Relaxed crystal structures

Ni6SnTe2 (I4mm), relaxed in PBEsol:
{"group": "I4mm", "cell": {"a": 3.737, "c": 19.045}, "sites": [["Sn", "2a", 0, 0, 0], ["Ni", "2a", 0.5, 0.5, -0.0015], ["Ni", "4b", 0, 0.5, 0.0942], ["Ni", "4b", 0, 0.5, 0.9047], ["Te", "2a", 0.5, 0.5, 0.1849], ["Te", "2a", 0.5, 0.5, 0.8204], ["Ni", "2a", 0, 0, 0.1907]]}

WNi12Sn2Te2 (I4mm), relaxed in PBEsol:
{"group": "I4mm", "cell": {"a": 3.667, "c": 33.984}, "sites": [["W", "2a", 0.5, 0.5, -0.0001], ["Ni", "2a", 0, 0, 0], ["Ni", "4b", 0, 0.5, 0.0499], ["Ni", "4b", 0, 0.5, 0.9498], ["Sn", "2a", 0, 0, 0.1058], ["Sn", "2a", 0, 0, 0.8944], ["Ni", "2a", 0.5, 0.5, 0.1078], ["Ni", "2a", 0.5, 0.5, 0.8913], ["Ni", "4b", 0, 0.5, 0.1612], ["Ni", "4b", 0, 0.5, 0.8386], ["Te", "2a", 0.5, 0.5, 0.2128], ["Te", "2a", 0.5, 0.5, 0.7904], ["Ni", "2a", 0, 0, 0.2176]]}

WNi12Sn2Te2 (Amm2), relaxed in PBEsol:
{"group": "Amm2", "cell": {"a": 3.658, "b": 3.655, "c": 70.61}, "sites": [["Te", "2a", 0, 0, 0], ["Ni", "2b", 0.5, 0, 0.0236], ["Ni", "2a", 0, 0, 0.5236], ["Ni", "2a", 0, 0, 0.0492], ["Sn", "2b", 0.5, 0, 0.5503], ["Ni", "2b", 0.5, 0, 0.0773], ["Ni", "2a", 0, 0, 0.5773], ["W", "2a", 0, 0, 0.1008], ["Ni", "2b", 0.5, 0, 0.6021], ["Ni", "2b", 0.5, 0, 0.1257], ["Ni", "2a", 0, 0, 0.6257], ["Ni", "2b", 0.5, 0, 0.6516], ["Sn", "2a", 0, 0, 0.153], ["Ni", "2b", 0.5, 0, 0.1784], ["Ni", "2a", 0, 0, 0.6784], ["Te", "2b", 0.5, 0, 0.7021], ["Te", "2a", 0, 0, 0.2379], ["Ni", "2b", 0.5, 0, 0.2616], ["Ni", "2a", 0, 0, 0.7616], ["Sn", "2b", 0.5, 0, 0.7872], ["Ni", "2a", 0, 0, 0.2884], ["Ni", "2b", 0.5, 0, 0.3145], ["Ni", "2a", 0, 0, 0.8145], ["W", "2b", 0.5, 0, 0.8391], ["Ni", "2a", 0, 0, 0.3385], ["Ni", "2b", 0.5, 0, 0.3626], ["Ni", "2a", 0, 0, 0.8624], ["Ni", "2a", 0, 0, 0.3859], ["Ni", "2b", 0.5, 0, 0.8865], ["Sn", "2a", 0, 0, 0.9121], ["Ni", "2b", 0.5, 0, 0.4119], ["Ni", "2a", 0, 0, 0.4381], ["Ni", "2b", 0.5, 0, 0.9382], ["Te", "2b", 0.5, 0, 0.4617]]}
